Relaxed surfaces of Sn3Te4 (Pm-3m)

Miller indices refer to the conventional cell with roughly a = 6.2 Å. A slab's termination, or an adsorbate's site, needn't be the most stable one. Unless it was free, the lattice is the bulk crystal's, which may come from another functional.

A (211) slab (15 Sn and 20 Te atoms), relaxed in r2SCAN with the first 11 atoms held:
35
Lattice="8.694 0 0 0 10.6479 0 0 0 26.8287" pbc="T T F"
Te 2.173 1.775 12.159
Te 6.52 1.775 12.159
Sn 2.173 7.099 12.159
Sn 6.52 7.099 12.159
Sn 0 0 13.414
Te 0 5.324 13.414
Te 4.347 5.324 13.414
Sn 2.173 3.549 14.669
Sn 6.52 3.549 14.669
Te 2.173 8.873 14.669
Te 6.52 8.873 14.669
Te 1.394 9.123 6.775
Te 7.3 9.123 6.775
Te 4.347 1.671 7.868
Sn 0 7.166 8.427
Sn 2.289 0.051 9.322
Sn 6.405 0.051 9.322
Te 2.929 5.705 9.307
Te 5.765 5.705 9.307
Sn 4.347 3.319 10.299
Te 4.347 9.104 10.649
Te 0 2.705 10.663
Te 0 8.883 10.852
Sn 4.347 7.136 15.872
Te 0 1.823 16.144
Te 4.347 1.789 16.057
Sn 2.241 10.515 17.023
Sn 6.453 10.515 17.023
Te 2.301 5.159 17.47
Te 6.393 5.159 17.47
Sn 0 3.734 18.464
Te 4.347 8.801 18.76
Te 0 9.022 18.908
Sn 2.076 7.091 19.609
Sn 6.618 7.091 19.609

A (211) slab (15 Sn and 20 Te atoms), relaxed in r2SCAN with the first 14 atoms held:
35
Lattice="8.694 0 0 0 10.6479 0 0 0 25.5738" pbc="T T F"
Sn 0 0 10.905
Te 0 5.324 10.905
Te 4.347 5.324 10.905
Sn 2.173 3.549 12.159
Sn 6.52 3.549 12.159
Te 2.173 8.873 12.159
Te 6.52 8.873 12.159
Te 0 1.775 13.414
Te 4.347 1.775 13.414
Sn 4.347 7.099 13.414
Sn 2.173 0 14.669
Sn 6.52 0 14.669
Te 2.173 5.324 14.669
Te 6.52 5.324 14.669
Te 2.32 6.029 7.171
Te 6.374 6.029 7.171
Sn 2.231 10.646 7.252
Sn 6.463 10.646 7.252
Sn 4.347 4.209 7.971
Te 0 8.923 8.297
Te 1.417 2.188 9.063
Te 7.277 2.188 9.063
Te 4.347 10.039 9.097
Sn 2.048 7.083 9.769
Sn 6.646 7.083 9.769
Te 4.347 8.892 15.902
Sn 0 3.623 15.967
Sn 2.04 6.855 17.129
Sn 6.654 6.855 17.129
Te 0 9.063 17.09
Te 2 1.387 17.253
Te 6.694 1.387 17.253
Sn 4.347 0.047 18.288
Te 0 5.173 18.468
Te 4.347 6.281 18.785

A (221) slab (15 Sn and 20 Te atoms), relaxed in r2SCAN with the first 11 atoms held:
35
Lattice="8.694 0 0 4.347 13.041 0 0 0 24.526" pbc="T T F"
Sn 2.173 0.724 11.238
Sn 6.52 0.724 11.238
Te 4.347 7.245 11.238
Te 8.694 7.245 11.238
Te 2.173 3.622 12.263
Te 6.52 3.622 12.263
Sn 8.694 10.143 12.263
Te 0 0 13.288
Te 4.347 0 13.288
Sn 2.173 6.52 13.288
Sn 6.52 6.52 13.288
Sn 2.299 2.301 7.146
Sn 6.397 2.271 7.13
Te 6.556 4.92 8.15
Sn 4.347 11.456 8.183
Te 2.348 4.837 8.414
Te 4.35 1.037 8.794
Te 8.686 1.33 8.85
Sn 6.455 7.992 9.312
Sn 10.926 8.01 9.31
Te 6.587 10.878 9.9
Te 10.794 10.882 9.896
Sn 8.68 4.371 10.06
Te 8.715 3.378 14.432
Sn 4.349 10.394 14.41
Sn 4.353 3.171 14.569
Te 6.962 9.296 14.577
Te 10.433 9.298 14.573
Te 4.352 5.989 15.268
Sn 6.702 12.892 15.84
Sn 10.7 12.905 15.841
Te 2.072 2.656 16.466
Te 6.627 2.66 16.466
Te 4.348 11.55 17.071
Te 8.701 12.207 17.712

A (310) slab (36 Sn and 48 Te atoms), relaxed in r2SCAN with the first 34 atoms held:
84
Lattice="12.2951 0 0 0 19.4403 0 0 0 25.9442" pbc="T T F"
Sn 0 5.832 11.028
Te 3.074 5.832 11.028
Sn 6.148 5.832 11.028
Te 9.221 5.832 11.028
Te 3.074 15.552 11.028
Te 9.221 15.552 11.028
Te 0 2.916 12
Sn 3.074 2.916 12
Te 6.148 2.916 12
Sn 9.221 2.916 12
Te 0 12.636 12
Sn 3.074 12.636 12
Te 6.148 12.636 12
Sn 9.221 12.636 12
Sn 0 0 12.972
Te 3.074 0 12.972
Sn 6.148 0 12.972
Te 9.221 0 12.972
Te 3.074 9.72 12.972
Te 9.221 9.72 12.972
Te 0 6.804 13.944
Sn 3.074 6.804 13.944
Te 6.148 6.804 13.944
Sn 9.221 6.804 13.944
Te 0 16.524 13.944
Sn 3.074 16.524 13.944
Te 6.148 16.524 13.944
Sn 9.221 16.524 13.944
Te 3.074 3.888 14.916
Te 9.221 3.888 14.916
Sn 0 13.608 14.916
Te 3.074 13.608 14.916
Sn 6.148 13.608 14.916
Te 9.221 13.608 14.916
Te 2.818 17.358 7.03
Sn 12.241 17.259 7.405
Te 3.622 8.137 7.473
Te 5.861 14.044 7.528
Te 12.057 14.328 7.532
Sn 2.977 5.349 8.096
Te 0.005 6.056 8.108
Te 6.083 4.796 8.22
Sn 9.075 4.751 8.22
Sn 3.011 14.652 8.219
Sn 8.893 14.704 8.26
Te 11.795 9.124 8.745
Te 6.108 8.708 8.84
Te 8.959 11.863 8.946
Te 9.538 2.11 9.101
Te 2.848 11.619 9.084
Sn 6.025 11.787 9.269
Sn 12.214 12.031 9.256
Te 5.713 1.947 9.4
Sn 2.971 18.209 9.85
Te 12.273 18.768 9.873
Sn 2.224 8.881 9.973
Te 6.062 18.559 10.011
Sn 9.198 18.478 10.151
Sn 9.066 8.897 10.255
Sn 2.918 10.544 15.689
Sn 3.05 0.962 15.793
Te 12.209 0.881 15.933
Sn 8.371 10.559 15.971
Te 6.126 0.673 16.072
Sn 9.119 1.232 16.094
Te 11.861 17.493 16.545
Sn 6.066 7.409 16.688
Sn 12.173 7.654 16.675
Te 3.391 17.331 16.844
Te 8.995 7.822 16.86
Te 2.811 7.577 16.998
Te 12.255 10.732 17.104
Te 5.648 10.316 17.199
Sn 2.745 4.737 17.684
Sn 9.159 4.788 17.725
Te 12.23 14.645 17.725
Sn 2.927 14.69 17.724
Te 6.153 13.384 17.836
Sn 9.124 14.091 17.848
Te 5.909 5.112 18.412
Te 12.008 5.397 18.416
Sn 6.093 2.181 18.539
Te 9.77 11.303 18.471
Te 8.965 2.083 18.914

A (100) slab (9 Sn and 12 Te atoms), relaxed in r2SCAN with the first 7 atoms held:
21
Lattice="6.1476 0 0 0 6.1476 0 0 0 29.6489" pbc="T T F"
Te 3.074 0 13.288
Te 0 3.074 13.288
Sn 3.074 3.074 13.288
Te 0 0 16.361
Sn 3.074 0 16.361
Sn 0 3.074 16.361
Te 3.074 3.074 16.361
Te 3.074 0 6.961
Te 0 3.074 6.961
Sn 3.074 3.074 7.102
Sn 3.074 0 9.788
Sn 0 3.074 9.788
Te 3.074 3.074 10.099
Te 0 0 10.513
Te 3.074 0 19.65
Te 0 3.074 19.65
Sn 3.074 3.074 19.734
Sn 3.074 0 22.464
Sn 0 3.074 22.464
Te 3.074 3.074 22.803
Te 0 0 23.172
